Relaxed structures from a DFT study of the gas-phase protolysis IrF6 + HN(CH3)2 → Ir(N(CH3)2)F5 + HF

They can include metastable forms and fragments. Learned potentials proposed many of the starting structures.

A free molecule (2 C, 5 F, 6 H, 1 Ir and 1 N atoms, doublet), relaxed in ωB97X-D3(BJ):
15
pbc="F F F"
Ir 1.141 -0.483 0.789
C -0.473 -0.222 -1.631
H -0.47 -1.326 -1.681
H 0.452 0.103 -2.141
H -1.367 0.203 -2.102
N -0.363 0.152 -0.251
C -1.345 0.991 0.375
H -1.744 0.446 1.249
H -2.141 1.28 -0.322
H -0.82 1.872 0.785
F 1.379 1.245 1.477
F 2.291 -0.037 -0.624
F 0.886 -2.204 0.089
F 2.601 -1.098 1.798
F -0.027 -0.922 2.19

A free molecule (2 C, 5 F, 6 H, 1 Ir and 1 N atoms, quartet), relaxed in ωB97X-D3(BJ):
15
pbc="F F F"
Ir 1.127 -0.562 0.858
C -0.43 -0.186 -1.653
H -0.194 -1.249 -1.808
H 0.366 0.398 -2.15
H -1.409 0.069 -2.079
N -0.391 0.106 -0.243
C -1.344 1.018 0.335
H -1.58 0.695 1.359
H -2.251 1.077 -0.282
H -0.871 2.015 0.407
F 2.287 -0.131 -0.544
F 0.925 -2.244 0.074
F -0.077 -0.969 2.228
F 2.562 -1.18 1.894
F 1.281 1.144 1.604

The products' complex (2 C, 6 F, 7 H, 1 Ir and 1 N atoms, quartet), relaxed in ωB97X-D3(BJ):
17
pbc="F F F"
Ir 1.183 -0.661 0.881
F 2.701 -1.066 1.901
F 1.447 1.203 1.27
F 0.956 -2.484 0.496
F 0.079 -0.77 2.354
F 0.318 2.506 -0.614
F 2.176 -0.478 -0.661
C -0.47 -0.481 -1.623
H -0.026 0.4 -2.123
H -1.505 -0.609 -1.97
H 0.139 -1.363 -1.859
N -0.449 -0.231 -0.204
H 0.842 2.189 0.112
C -1.62 0.361 0.394
H -1.347 0.919 1.297
H -2.114 1.02 -0.333
H -2.31 -0.454 0.682

The reactants' complex (2 C, 6 F, 7 H, 1 Ir and 1 N atoms, quartet), relaxed in ωB97X-D3(BJ):
17
pbc="F F F"
Ir -1.887 -1.089 -0.657
F -0.752 -0.989 0.899
F -1.38 0.761 -1.055
F -0.384 -1.602 -1.626
F -3.29 -0.465 0.348
F -2.314 -2.866 -0.283
F -2.942 -1.172 -2.202
C 1.917 -0.008 -0.352
H 1.606 -1.015 -0.01
H 1.924 -0.03 -1.45
H 2.9 0.243 0.07
N 0.92 0.909 0.105
H 0.011 0.957 -0.433
C 0.936 1.495 1.409
H 1.964 1.61 1.778
H 0.372 0.808 2.071
H 0.4 2.454 1.388
